Relaxed crystal structures

PbCu2SiS4 (P3221), relaxed in r2SCAN+rVV10:
{"group": "P3_221", "cell": {"a": 6.019, "c": 15.059}, "sites": [["Pb", "3a", 0.4618, 0, "2/3"], ["Cu", "6c", 0.082, 0.4229, 0.5782], ["Si", "3b", 0.2823, 0, "1/6"], ["S", "6c", 0.026, 0.5122, 0.9447], ["S", "6c", 0.0941, 0.7672, 0.5026]]}

Cu2ZnSiS4 (Pmn21), relaxed in r2SCAN+rVV10:
{"group": "Pmn2_1", "cell": {"a": 7.28, "b": 6.384, "c": 6.098}, "sites": [["Cu", "4b", 0.248, 0.1718, 0], ["Zn", "2a", 0, 0.3479, 0.4904], ["Si", "2a", 0, 0.6704, 0.9892], ["S", "2a", 0, 0.3547, 0.8731], ["S", "2a", 0, 0.6803, 0.3405], ["S", "4b", 0.2376, 0.8347, 0.8705]]}

Cu2SiS3 (Cmc21), relaxed in r2SCAN+rVV10:
{"group": "Cmc2_1", "cell": {"a": 10.862, "b": 6.325, "c": 6.026}, "sites": [["Cu", "8b", 0.1611, 0.1637, 0], ["Si", "4a", 0, 0.3308, 0.4709], ["S", "4a", 0, 0.3442, 0.8427], ["S", "8b", 0.1622, 0.1767, 0.3744]]}

Cu2CdSiTe4 (Pmn21), relaxed in r2SCAN+rVV10:
{"group": "Pmn2_1", "cell": {"a": 8.58, "b": 7.31, "c": 7.029}, "sites": [["Cu", "4b", 0.2519, 0.173, 0], ["Cd", "2a", 0, 0.654, 0.0033], ["Si", "2a", 0, 0.3261, 0.5054], ["Te", "2a", 0, 0.2952, 0.1442], ["Te", "2a", 0, 0.6599, 0.6022], ["Te", "4b", 0.2331, 0.1538, 0.637]]}

Cu2CdSiSe4 (Pmn21), relaxed in PBEsol:
{"group": "Pmn2_1", "cell": {"a": 7.956, "b": 6.759, "c": 6.519}, "sites": [["Cu", "4b", 0.2523, 0.1748, 0], ["Cd", "2a", 0, 0.6502, 0.0051], ["Si", "2a", 0, 0.3228, 0.5076], ["Se", "2a", 0, 0.2907, 0.1543], ["Se", "2a", 0, 0.6518, 0.6007], ["Se", "4b", 0.2297, 0.1554, 0.6361]]}

PbCu2SiS4 (P3221), relaxed in PBEsol:
{"group": "P3_221", "cell": {"a": 5.991, "c": 14.993}, "sites": [["Pb", "3a", 0.4667, 0, "2/3"], ["Cu", "6c", 0.0845, 0.4311, 0.5782], ["Si", "3b", 0.2827, 0, "1/6"], ["S", "6c", 0.0249, 0.515, 0.9453], ["S", "6c", 0.0979, 0.7693, 0.5016]]}
